Relaxed point defects in Sb3As3Se16W8 (P3)

Each is one defect in a periodic cell, named by the atoms that it adds and removes. Nearby atoms may have rearranged, and its site needn't be the most stable one. Unless it was free, the lattice is the bulk crystal's, which may come from another functional.

Sb in place of one W atom (As9Sb10Se48W23, charge -2, atomic moments summing to 0.7 μB), relaxed in r2SCAN+rVV10:
90
Lattice="9.9057 5.719 0 0 11.4381 0 0 0 18.6088" pbc="T T T"
Sb 2.207 3.8 0.793
Sb 5.508 5.725 0.763
Sb 2.194 7.608 0.785
Sb 8.786 7.606 0.781
Sb 5.515 9.522 0.78
Sb 2.208 11.44 0.82
Sb 8.813 11.44 0.763
Sb 5.503 13.33 0.79
Sb 8.803 15.242 0.781
Se 1.652 4.729 4.448
Se 5.014 4.779 4.398
Se 8.299 4.802 4.45
Se 0.013 7.554 4.386
Se 3.317 7.559 4.409
Se 6.543 7.658 4.392
Se 9.756 7.725 4.385
Se 1.648 10.278 4.371
Se 4.924 10.509 4.438
Se 8.193 10.514 4.405
Se 3.477 13.443 4.36
Se 6.674 13.381 4.405
W 3.397 3.884 6.084
W 1.658 6.637 6.085
W 4.97 6.657 6.085
W 8.148 6.731 6.085
W 3.336 9.422 6.084
W 6.569 9.548 6.084
W 9.818 9.606 6.089
Sb 1.67 12.389 6.084
W 5.069 12.426 6.081
W 8.275 12.388 6.084
W 9.894 15.122 6.081
W 6.644 15.271 6.086
Se 1.657 4.725 7.729
Se 8.303 4.794 7.722
Se 4.927 10.506 7.732
Se 5.016 4.783 7.776
Se 0.014 7.557 7.776
Se 3.31 7.561 7.764
Se 6.543 7.659 7.773
Se 9.746 7.721 7.792
Se 1.651 10.284 7.787
Se 8.196 10.52 7.769
Se 3.477 13.441 7.792
Se 6.665 13.378 7.765
Se 3.294 3.815 10.989
Se 6.601 3.813 10.989
Se 1.651 6.678 10.989
Se 4.951 6.669 10.993
Se 8.253 6.676 10.986
Se 3.299 9.532 10.987
Se 6.596 9.533 10.988
Se 9.902 9.534 10.986
Se 1.65 12.388 10.982
Se 4.954 12.394 10.988
Se 8.253 12.389 10.993
Se 9.896 15.252 10.988
W 0 1.909 12.652
W 3.298 1.907 12.652
W 1.642 4.772 12.658
W 4.947 4.761 12.658
W 8.246 4.772 12.659
W 3.302 7.63 12.658
W 6.601 7.626 12.656
W 1.646 10.481 12.653
W 4.944 10.489 12.659
W 8.25 10.481 12.657
W 6.603 13.347 12.658
W 9.902 13.346 12.656
Se 3.289 3.812 14.319
Se 6.601 3.814 14.328
Se 1.653 6.681 14.321
Se 4.954 6.665 14.32
Se 8.258 6.683 14.319
Se 3.297 9.534 14.327
Se 6.591 9.533 14.319
Se 9.903 9.531 14.326
Se 1.651 12.385 14.316
Se 4.953 12.4 14.32
Se 8.256 12.384 14.32
Se 9.894 15.253 14.319
As 1.1 1.898 17.899
As 4.41 3.803 17.886
As 1.113 5.695 17.868
As 7.705 5.697 17.857
As 4.392 7.638 17.872
As 1.115 9.539 17.9
As 7.718 9.527 17.871
As 4.394 11.429 17.888
As 7.699 13.35 17.868

W in place of one Se atom (As9Sb9Se47W25, charge -2, atomic moments summing to 1.4 μB), loosely relaxed in r2SCAN+rVV10:
90
Lattice="9.9057 5.719 0 0 11.4381 0 0 0 18.6088" pbc="T T T"
Sb 5.557 9.491 0.702
Sb 8.821 11.454 0.665
Sb 8.818 15.201 0.701
Sb 5.516 5.705 0.782
Sb 2.192 7.537 0.777
Sb 8.739 7.585 0.756
Sb 5.528 13.245 0.8
Sb 2.263 11.352 0.854
Sb 2.208 3.613 1.054
Se 0.089 1.909 4.333
Se 8.215 10.517 4.332
Se 1.699 4.785 4.356
Se 5.031 4.811 4.38
Se 0.006 7.616 4.374
Se 3.362 7.63 4.421
Se 6.635 7.657 4.369
Se 1.646 10.387 4.366
Se 4.87 10.574 4.372
Se 6.544 13.409 4.382
Se 8.286 16.208 4.411
W 2.735 2.269 4.649
W 8.304 6.702 6.038
W 6.595 9.577 6.015
W 9.88 9.581 5.989
W 8.241 12.398 6.021
W 4.86 12.487 5.991
W 6.618 3.873 6.078
W 1.674 6.678 6.056
W 5.033 6.683 6.073
W 0.031 9.495 6.073
W 3.273 9.526 6.073
W 1.594 12.144 6.131
W 3.471 4.034 6.158
Se 0.017 1.952 7.692
Se 3.243 1.964 7.68
Se 1.619 4.791 7.714
Se 8.297 4.8 7.718
Se 3.338 7.617 7.724
Se 6.662 7.687 7.698
Se 8.241 10.505 7.676
Se 4.938 10.555 7.674
Se 9.892 13.308 7.709
Se 6.572 13.357 7.683
Se 5.11 4.856 7.878
Se 1.665 10.332 7.873
Se 0.005 3.815 11.015
Se 3.299 3.815 11.013
Se 1.656 6.678 11.017
Se 4.954 6.674 11.018
Se 8.26 6.674 11.012
Se 3.305 9.529 11.019
Se 6.6 9.536 11.012
Se 1.656 12.388 11.013
Se 4.956 12.398 11.01
Se 8.26 12.389 11.014
Se 6.611 15.249 11.016
Se 9.902 15.25 11.02
W 0.006 1.908 12.679
W 3.304 1.909 12.681
W 1.651 4.773 12.686
W 4.954 4.76 12.679
W 8.252 4.771 12.685
W 0.003 7.624 12.686
W 3.304 7.627 12.689
W 6.607 7.627 12.678
W 1.652 10.482 12.685
W 4.948 10.492 12.681
W 8.256 10.481 12.68
W 6.61 13.347 12.683
Se 3.301 3.814 14.349
Se 4.963 6.663 14.344
Se 8.263 6.683 14.344
Se 6.595 9.534 14.34
Se 1.656 12.388 14.348
Se 4.96 12.401 14.346
Se 8.262 12.379 14.345
Se 9.899 15.252 14.35
Se 0.005 3.812 14.353
Se 6.604 3.813 14.355
Se 1.656 6.678 14.359
Se 3.305 9.534 14.357
As 7.681 5.674 17.827
As 7.762 9.506 17.794
As 7.678 13.357 17.78
As 1.206 5.558 17.924
As 4.387 7.584 17.864
As 1.149 9.452 17.863
As 4.385 11.405 17.862
As 1.129 1.823 18.01
As 4.325 3.755 18.034

W in place of one Se atom (As9Sb9Se47W25, charge +1, atomic moments summing to 0.9 μB), relaxed in r2SCAN+rVV10:
90
Lattice="9.9057 5.719 0 0 11.4381 0 0 0 18.6088" pbc="T T T"
Sb 5.503 5.732 0.637
Sb 5.501 9.531 0.65
Sb 5.496 13.346 0.634
Sb 8.816 15.245 0.643
Sb 2.218 3.802 0.667
Sb 2.194 7.625 0.668
Sb 8.792 7.615 0.669
Sb 2.212 11.445 0.658
Sb 8.799 11.45 0.675
Se 0.014 1.897 4.486
Se 1.659 4.772 4.486
Se 4.952 4.755 4.489
Se 8.255 4.772 4.488
Se 0.005 7.625 4.484
Se 3.311 7.622 4.49
Se 6.607 7.621 4.484
Se 1.653 10.479 4.49
Se 4.958 10.485 4.489
Se 8.25 10.478 4.486
Se 3.31 13.34 4.484
Se 6.62 13.34 4.488
W 0.007 3.809 6.133
W 3.304 3.804 6.154
W 1.654 6.674 6.154
W 4.959 6.664 6.152
W 8.26 6.675 6.153
W 0.002 9.532 6.152
W 3.309 9.529 6.152
W 6.608 9.524 6.154
W 1.664 12.388 6.154
W 4.965 12.389 6.151
W 8.268 12.385 6.154
W 6.611 15.247 6.151
Se 0.009 1.921 7.814
Se 1.639 4.757 7.814
Se 4.956 4.758 7.813
Se 8.257 4.768 7.813
Se 0.005 7.628 7.814
Se 3.308 7.623 7.813
Se 6.605 7.62 7.814
Se 1.656 10.481 7.814
Se 4.957 10.483 7.814
Se 8.275 10.469 7.816
Se 3.315 13.338 7.814
Se 6.615 13.342 7.813
W 0.005 3.81 10.873
Se 1.652 0.995 10.974
Se 3.249 3.79 10.968
Se 6.6 3.819 10.962
Se 1.606 6.655 10.962
Se 4.926 6.66 10.955
Se 8.247 6.737 10.965
Se 3.296 9.528 10.964
Se 6.634 9.505 10.977
Se 4.977 12.381 10.957
Se 8.298 12.361 10.975
Se 9.891 15.278 10.956
W 4.925 4.76 12.62
W 8.247 4.796 12.622
W 3.286 7.613 12.625
W 6.56 7.606 12.635
W 9.893 7.719 12.646
W 8.331 10.425 12.65
W 1.639 10.494 12.622
W 4.952 10.483 12.626
W 3.33 13.326 12.633
W 6.617 13.343 12.623
W 9.9 13.382 12.632
W 1.569 4.746 12.652
Se 3.286 3.789 14.29
Se 6.599 3.822 14.278
Se 4.918 6.641 14.296
Se 1.631 6.702 14.304
Se 8.232 6.69 14.298
Se 3.293 9.528 14.283
Se 6.576 9.51 14.295
Se 1.675 12.391 14.285
Se 4.988 12.384 14.289
Se 8.27 12.403 14.286
Se 9.89 15.291 14.289
Se 9.897 9.534 14.424
As 4.406 3.824 17.745
As 4.401 11.433 17.747
As 1.09 1.915 17.776
As 1.097 5.71 17.785
As 7.709 5.715 17.751
As 4.386 7.641 17.752
As 1.121 9.536 17.759
As 7.719 9.538 17.776
As 7.709 13.346 17.752

W in place of one Se atom (As9Sb9Se47W25, charge -1, atomic moments summing to 0.7 μB), relaxed in r2SCAN+rVV10:
90
Lattice="9.9057 5.719 0 0 11.4381 0 0 0 18.6088" pbc="T T T"
Sb 5.53 9.497 0.727
Sb 8.783 11.433 0.716
Sb 5.522 13.262 0.747
Sb 8.794 15.21 0.746
Sb 5.504 5.697 0.786
Sb 2.201 7.534 0.836
Sb 8.745 7.572 0.775
Sb 2.249 11.358 0.827
Sb 2.193 3.681 0.927
Se 0.096 1.896 4.339
Se 1.719 4.776 4.345
Se 8.23 10.508 4.331
Se 5.033 4.815 4.387
Se 0.015 7.614 4.368
Se 3.371 7.632 4.413
Se 6.642 7.653 4.368
Se 1.651 10.393 4.371
Se 4.872 10.568 4.38
Se 6.548 13.41 4.379
Se 8.292 16.204 4.406
W 2.739 2.259 4.711
W -0.001 3.849 5.987
W 1.69 6.677 6.046
W 8.308 6.69 6.037
W 6.607 9.569 6.015
W 8.252 12.394 6.015
W 4.861 12.487 6
W 6.629 3.873 6.075
W 5.035 6.692 6.075
W 0.029 9.492 6.071
W 3.277 9.517 6.074
W 3.471 4.048 6.172
W 1.577 12.137 6.154
Se 0.007 1.954 7.704
Se 3.239 1.967 7.686
Se 1.619 4.799 7.72
Se 8.3 4.795 7.722
Se 3.34 7.615 7.726
Se 6.67 7.684 7.7
Se 8.258 10.5 7.67
Se 4.945 10.551 7.671
Se 9.902 13.302 7.703
Se 6.582 13.355 7.677
Se 5.122 4.861 7.875
Se 1.665 10.317 7.876
Se 0.004 3.815 11.012
Se 3.301 3.816 11.01
Se 1.657 6.678 11.014
Se 4.956 6.675 11.015
Se 8.26 6.676 11.012
Se 3.307 9.531 11.016
Se 6.6 9.535 11.011
Se 1.655 12.388 11.009
Se 4.957 12.397 11.009
Se 8.259 12.389 11.012
Se 6.611 15.251 11.015
Se 9.901 15.252 11.018
W 0.006 1.909 12.678
W 3.304 1.909 12.675
W 1.65 4.772 12.68
W 4.955 4.763 12.676
W 8.252 4.772 12.684
W 0.002 7.626 12.68
W 3.306 7.629 12.685
W 6.606 7.628 12.677
W 1.652 10.482 12.679
W 4.949 10.492 12.679
W 8.255 10.481 12.677
W 6.609 13.348 12.679
Se 0.004 3.814 14.348
Se 3.298 3.814 14.34
Se 1.656 6.679 14.348
Se 4.962 6.665 14.342
Se 8.263 6.684 14.342
Se 6.596 9.534 14.34
Se 1.658 12.387 14.341
Se 4.959 12.402 14.341
Se 8.262 12.382 14.339
Se 9.901 15.252 14.345
Se 6.604 3.814 14.351
Se 3.305 9.535 14.351
As 7.678 5.672 17.845
As 7.739 9.488 17.826
As 4.382 11.392 17.84
As 7.696 13.343 17.805
As 1.156 5.599 17.945
As 4.37 7.587 17.889
As 1.143 9.448 17.923
As 1.102 1.827 17.967
As 4.345 3.771 17.962

W in place of one As atom (As8Sb9Se48W25, charge +1), loosely relaxed in r2SCAN+rVV10:
90
Lattice="9.9057 5.719 0 0 11.4381 0 0 0 18.6088" pbc="T T T"
Sb 2.322 1.763 0.488
Sb 5.627 3.741 0.476
Sb 5.587 7.58 0.703
Sb 8.963 9.251 0.876
Sb 5.475 11.385 0.88
Sb 9.11 16.651 0.881
Sb 2.439 5.393 1.081
Se 1.472 4.365 4.412
Se 4.788 4.384 4.404
Se 3.14 7.244 4.398
Se 6.45 7.237 4.414
Se 9.736 7.239 4.401
Se 1.491 10.101 4.391
Se 4.788 10.087 4.41
Se 8.079 10.106 4.415
Se 3.145 12.958 4.401
Se 6.441 12.967 4.402
Se 9.74 12.958 4.387
Se 8.078 15.811 4.414
W 3.14 3.426 6.067
W 1.487 6.285 6.057
W 4.79 6.287 6.068
W 8.097 6.282 6.075
W 3.136 9.145 6.069
W 6.439 9.144 6.077
W 9.734 9.142 6.073
W 1.49 12.006 6.061
W 4.795 12.002 6.065
W 8.094 12.012 6.068
W 6.435 14.865 6.076
W 9.745 14.863 6.058
Se 1.486 4.382 7.73
Se 4.784 4.383 7.738
Se 3.135 7.237 7.73
Se 6.443 7.235 7.74
Se 9.749 7.237 7.736
Se 1.485 10.101 7.728
Se 4.786 10.098 7.738
Se 8.09 10.105 7.739
Se 3.142 12.957 7.729
Se 6.441 12.958 7.736
Se 9.75 12.961 7.726
Se 8.096 15.812 7.736
Se 0.102 3.39 11.141
Se 3.359 3.401 11.137
Se 5.014 6.246 11.127
Se 8.346 6.233 11.101
Se 0.083 9.077 11.124
Se 3.376 9.074 11.117
Se 6.702 9.094 11.092
Se 1.734 11.958 11.106
Se 5.034 11.956 11.085
Se 8.358 11.962 11.121
Se 6.669 14.825 11.102
Se 1.732 6.232 11.194
W 0.083 1.47 12.781
W 5.026 4.337 12.788
W 0.078 7.195 12.829
W 3.386 7.196 12.83
W 6.695 7.189 12.764
W 5.045 10.046 12.751
W 1.733 10.053 12.776
W 8.336 10.05 12.78
W 3.395 12.914 12.767
W 6.679 12.909 12.757
W 8.33 15.766 12.771
W 1.729 4.33 12.855
Se 8.338 6.226 14.433
Se 3.403 9.129 14.426
Se 6.69 9.087 14.43
Se 5.046 11.936 14.415
Se 1.757 11.969 14.425
Se 8.308 11.961 14.438
Se 6.676 14.805 14.429
Se 0.052 3.357 14.471
Se 3.406 3.36 14.472
Se 5.074 6.246 14.45
Se 0.073 9.122 14.451
Se 1.733 6.254 14.589
W 1.7 6.501 17.34
As 4.93 9.52 17.643
As 1.064 11.28 17.627
As 7.908 15.179 17.61
As 4.591 13.179 17.704
As 1.153 3.849 17.824
As 4.307 5.79 17.796
Sb 2.357 8.916 17.758
Sb 9.21 12.866 17.801
As 7.547 10.846 17.905
As 7.958 7.204 18.063

W in place of one As atom (As8Sb9Se48W25, charge -1, atomic moments summing to 3.2 μB), loosely relaxed in r2SCAN+rVV10:
90
Lattice="9.9057 5.719 0 0 11.4381 0 0 0 18.6088" pbc="T T T"
Sb 2.574 8.15 0.006
Sb 6.091 10.238 0.273
Sb 2.452 4.637 0.403
Sb 5.766 6.524 0.504
Sb 9.219 8.346 0.606
Sb 2.579 11.97 0.755
Sb 5.724 14.18 0.804
Sb 9.271 15.893 0.751
Sb 9.266 12.16 0.851
Se 1.592 4.604 4.394
Se 4.898 4.608 4.393
Se 3.249 7.463 4.39
Se 6.555 7.47 4.4
Se 9.853 7.459 4.403
Se 1.594 10.323 4.398
Se 4.897 10.323 4.394
Se 8.201 10.323 4.398
Se 3.252 13.192 4.401
Se 6.558 13.177 4.408
Se 9.854 13.194 4.409
Se 8.19 16.044 4.412
W 3.246 3.656 6.065
W 1.601 6.511 6.064
W 4.901 6.512 6.063
W 8.2 6.512 6.073
W 3.247 9.368 6.062
W 6.549 9.373 6.068
W 9.853 9.369 6.067
W 1.602 12.23 6.067
W 4.9 12.229 6.067
W 8.207 12.227 6.072
W 6.544 15.088 6.072
W 9.85 15.094 6.074
Se 1.595 4.608 7.733
Se 4.893 4.608 7.734
Se 3.249 7.464 7.73
Se 6.546 7.467 7.735
Se 9.854 7.463 7.735
Se 1.6 10.324 7.734
Se 4.894 10.323 7.732
Se 8.201 10.32 7.736
Se 3.249 13.187 7.733
Se 6.55 13.179 7.736
Se 9.857 13.184 7.737
Se 8.194 16.043 7.741
Se 3.166 3.632 11.099
Se 4.798 6.489 11.118
Se 8.114 6.481 11.088
Se 3.167 9.314 11.12
Se 6.477 9.338 11.093
Se 9.792 9.346 11.092
Se 1.526 12.186 11.085
Se 4.821 12.192 11.083
Se 8.138 12.206 11.086
Se 9.778 15.049 11.094
Se 6.467 15.067 11.085
Se 1.523 6.484 11.156
W 9.78 7.432 12.743
W 6.477 13.154 12.741
W 1.522 4.562 12.789
W 4.817 4.574 12.769
W 3.169 7.428 12.824
W 6.462 7.435 12.766
W 1.51 10.286 12.768
W 4.824 10.287 12.759
W 8.136 10.3 12.751
W 3.169 13.157 12.751
W 9.758 13.164 12.786
W 8.126 16.006 12.752
Se 3.177 3.609 14.444
Se 8.129 6.481 14.399
Se 9.771 9.318 14.425
Se 3.17 9.361 14.45
Se 6.492 9.35 14.422
Se 1.521 12.201 14.416
Se 4.829 12.199 14.394
Se 8.107 12.203 14.431
Se 6.478 15.052 14.422
Se 9.765 15.064 14.448
Se 4.835 6.464 14.458
Se 1.485 6.464 14.552
W 1.02 6.275 17.253
As 4.948 8.342 17.331
As 1.376 10.309 17.629
As 8.537 10.376 17.58
As 4.768 4.519 17.697
As 1.565 2.448 17.815
As 4.714 12.274 17.829
As 8.121 6.335 17.856
As 8.034 13.991 17.996

W in place of one As atom (As8Sb9Se48W25, charge -3), loosely relaxed in r2SCAN+rVV10:
90
Lattice="9.9057 5.719 0 0 11.4381 0 0 0 18.6088" pbc="T T T"
Sb 8.941 8.075 0.3
Sb 5.661 9.617 0.299
Sb 1.99 11.618 0.361
Sb 8.629 15.443 0.686
Sb 5.572 5.847 0.783
Sb 5.321 13.279 0.824
Sb 2.269 8.147 1.277
Se 0.027 1.835 4.387
Se 1.676 4.701 4.378
Se 4.978 4.69 4.391
Se 3.345 7.545 4.401
Se 0.025 7.559 4.377
Se 6.629 7.551 4.383
Se 1.671 10.408 4.379
Se 4.974 10.417 4.373
Se 8.273 10.416 4.376
Se 3.32 13.281 4.379
Se 6.64 13.278 4.39
Se 8.271 16.143 4.393
W 4.973 12.325 6.047
W 0.022 3.748 6.05
W 3.327 3.746 6.06
W 1.679 6.607 6.052
W 4.986 6.595 6.069
W 8.281 6.603 6.063
W 0.019 9.462 6.058
W 3.33 9.459 6.053
W 6.624 9.464 6.052
W 1.68 12.316 6.054
W 8.287 12.319 6.058
W 6.632 15.183 6.063
Se 0.031 1.841 7.721
Se 1.673 4.702 7.722
Se 4.978 4.691 7.735
Se 0.029 7.557 7.726
Se 3.326 7.557 7.729
Se 6.63 7.562 7.731
Se 1.675 10.41 7.723
Se 4.976 10.421 7.721
Se 8.275 10.413 7.721
Se 3.325 13.275 7.722
Se 6.628 13.27 7.722
Se 8.279 16.137 7.734
Se 8.221 6.609 11.13
Se 3.256 9.43 11.134
Se 6.563 9.46 11.14
Se 9.876 9.464 11.146
Se 1.616 12.306 11.141
Se 4.913 12.327 11.127
Se 8.233 12.31 11.148
Se 6.555 15.185 11.139
Se 9.859 15.155 11.144
Se 3.239 3.75 11.163
Se 1.615 6.596 11.211
Se 4.894 6.592 11.156
W 4.901 4.689 12.82
W 6.557 7.543 12.797
W 9.871 7.562 12.804
W 1.614 10.379 12.799
W 4.886 10.415 12.786
W 8.226 10.407 12.815
W 3.264 13.272 12.806
W 6.576 13.272 12.792
W 9.859 13.268 12.843
W 8.216 16.141 12.795
W 1.59 4.687 12.852
W 3.267 7.561 12.854
Se 6.536 9.453 14.445
Se 4.931 12.327 14.45
Se 3.252 3.731 14.499
Se 4.925 6.592 14.498
Se 8.227 6.614 14.457
Se 9.852 9.448 14.518
Se 3.263 9.467 14.501
Se 1.617 12.288 14.453
Se 8.209 12.308 14.494
Se 6.575 15.179 14.462
Se 9.849 15.185 14.481
Se 1.612 6.624 14.676
W 1.686 6.933 17.177
As 7.838 9.919 17.343
As 1.209 2.259 17.369
As 4.292 11.543 17.678
As 7.68 5.991 17.773
As 1.01 9.267 17.849
As 7.373 13.659 17.826
As 4.69 3.865 17.878
As 3.975 7.572 17.945
Sb 2.119 4.564 18.567
Sb 9.333 11.848 18.595

W in place of one As atom (As8Sb9Se48W25, charge -2, atomic moments summing to 0.9 μB), relaxed in r2SCAN+rVV10:
90
Lattice="9.9057 5.719 0 0 11.4381 0 0 0 18.6088" pbc="T T T"
Sb 2.104 4.524 0.011
Sb 9.28 11.842 0.023
Sb 8.901 8.052 0.3
Sb 5.678 9.676 0.361
Sb 2.012 11.721 0.392
Sb 8.61 15.498 0.613
Sb 5.582 5.834 0.714
Sb 5.347 13.324 0.799
Sb 2.175 7.991 1.291
Se 0.033 1.83 4.411
Se 1.682 4.695 4.405
Se 4.983 4.687 4.424
Se 3.356 7.539 4.439
Se 6.635 7.55 4.416
Se 0.028 7.552 4.411
Se 1.679 10.406 4.41
Se 4.978 10.413 4.405
Se 8.281 10.412 4.402
Se 3.327 13.275 4.408
Se 6.645 13.271 4.419
Se 8.282 16.135 4.429
W 0.03 3.742 6.075
W 3.329 3.739 6.085
W 1.682 6.599 6.08
W 4.996 6.591 6.1
W 8.288 6.603 6.088
W 0.03 9.455 6.086
W 3.335 9.457 6.083
W 6.633 9.46 6.077
W 1.686 12.315 6.08
W 4.982 12.32 6.075
W 8.291 12.312 6.084
W 6.636 15.175 6.091
Se 0.037 1.837 7.746
Se 1.677 4.695 7.748
Se 1.681 10.41 7.75
Se 4.982 10.416 7.746
Se 8.284 10.407 7.746
Se 3.331 13.27 7.747
Se 6.635 13.264 7.75
Se 4.981 4.683 7.76
Se 0.034 7.55 7.753
Se 3.332 7.551 7.755
Se 6.639 7.56 7.756
Se 8.287 16.133 7.755
Se 3.244 3.752 11.132
Se 4.89 6.597 11.133
Se 8.221 6.61 11.098
Se 3.257 9.431 11.115
Se 6.562 9.461 11.109
Se 9.877 9.471 11.117
Se 1.619 12.306 11.107
Se 4.916 12.327 11.098
Se 8.237 12.314 11.126
Se 6.557 15.188 11.108
Se 9.863 15.155 11.122
Se 1.614 6.6 11.186
W 1.594 4.69 12.821
W 4.905 4.692 12.791
W 6.559 7.548 12.768
W 3.261 7.561 12.835
W 9.875 7.564 12.768
W 1.613 10.389 12.775
W 4.892 10.416 12.762
W 8.219 10.406 12.786
W 3.265 13.272 12.773
W 6.575 13.276 12.764
W 9.864 13.269 12.826
W 8.215 16.143 12.766
Se 8.232 6.619 14.419
Se 6.536 9.452 14.418
Se 1.619 12.295 14.423
Se 4.93 12.33 14.419
Se 6.575 15.183 14.432
Se 3.256 3.728 14.463
Se 4.929 6.594 14.471
Se 3.265 9.476 14.471
Se 9.852 9.451 14.476
Se 8.202 12.309 14.464
Se 9.848 15.195 14.455
Se 1.602 6.608 14.649
W 1.64 6.871 17.183
As 1.181 2.259 17.387
As 7.806 9.918 17.368
As 7.663 6.023 17.678
As 4.304 11.562 17.693
As 4.636 3.869 17.82
As 7.394 13.656 17.774
As 1.055 9.295 17.921
As 3.968 7.622 18.015

W in place of one Sb atom (As9Sb8Se48W25, charge +1), relaxed in r2SCAN+rVV10:
90
Lattice="9.9057 5.719 0 0 11.4381 0 0 0 18.6088" pbc="T T T"
As 1.291 1.002 0.093
As 1.295 9.012 0.177
W 2.882 10.734 0.483
Sb 5.036 8.824 0.604
Sb 2.185 3.405 0.735
Sb 5.595 4.951 0.688
Sb 8.65 10.623 0.713
Sb 5.114 12.559 0.651
Sb 8.643 6.846 0.914
Sb 8.61 14.586 0.886
Sb 2.044 6.589 0.969
Se 0.038 2.083 4.317
Se 3.34 2.076 4.316
Se 1.677 4.927 4.335
Se 4.969 4.93 4.333
Se 8.282 4.936 4.307
Se 0.037 7.776 4.313
Se 3.341 7.785 4.317
Se 6.635 7.793 4.315
Se 4.995 10.65 4.322
Se 8.28 10.647 4.344
Se 1.697 10.654 4.289
Se 6.636 13.506 4.309
W 1.689 1.116 5.972
W 0.032 3.979 5.997
W 3.329 3.974 5.995
W 6.636 3.976 5.974
W 1.688 6.835 5.985
W 4.99 6.836 5.987
W 8.292 6.838 5.974
W 0.038 9.698 5.959
W 3.337 9.697 5.973
W 6.635 9.692 5.996
W 4.989 12.558 5.982
W 8.287 12.559 5.985
Se 0.036 2.063 7.647
Se 8.294 4.928 7.634
Se 0.035 7.801 7.641
Se 3.337 7.795 7.648
Se 1.681 10.647 7.632
Se 6.636 13.515 7.648
Se 3.333 2.064 7.65
Se 1.682 4.935 7.663
Se 4.989 4.928 7.653
Se 6.643 7.783 7.653
Se 4.979 10.651 7.651
Se 8.283 10.655 7.661
Se 1.661 1.153 11.08
Se 0.007 4.012 11.076
Se 3.306 4.016 11.08
Se 6.613 4.013 11.082
Se 1.659 6.875 11.077
Se 4.965 6.871 11.075
Se 8.265 6.87 11.079
Se 0.006 9.736 11.083
Se 3.308 9.733 11.085
Se 6.608 9.737 11.076
Se 4.961 12.594 11.083
Se 8.266 12.596 11.079
W 0.009 2.106 12.744
W 3.305 2.111 12.748
W 1.651 4.972 12.746
W 4.959 4.967 12.746
W 0.012 7.831 12.748
W 3.312 7.818 12.742
W 6.614 7.828 12.741
W 4.959 10.688 12.75
W 8.261 10.688 12.74
W 6.614 13.546 12.748
W 8.261 4.968 12.753
W 1.651 10.691 12.75
Se 1.659 1.158 14.42
Se 0 4.009 14.405
Se 3.301 4.021 14.406
Se 6.608 4.011 14.413
Se 1.662 6.877 14.415
Se 4.971 6.873 14.406
Se 8.264 6.878 14.412
Se 0.006 9.734 14.421
Se 3.302 9.722 14.4
Se 6.615 9.734 14.404
Se 4.959 12.6 14.411
Se 8.271 12.592 14.407
As 4.391 10.686 17.254
As 0.849 5.048 17.704
As 4.332 3.159 17.782
As 7.812 5.012 17.781
As 7.464 8.702 17.917
As 4.117 6.734 17.957
As 7.477 12.615 17.994
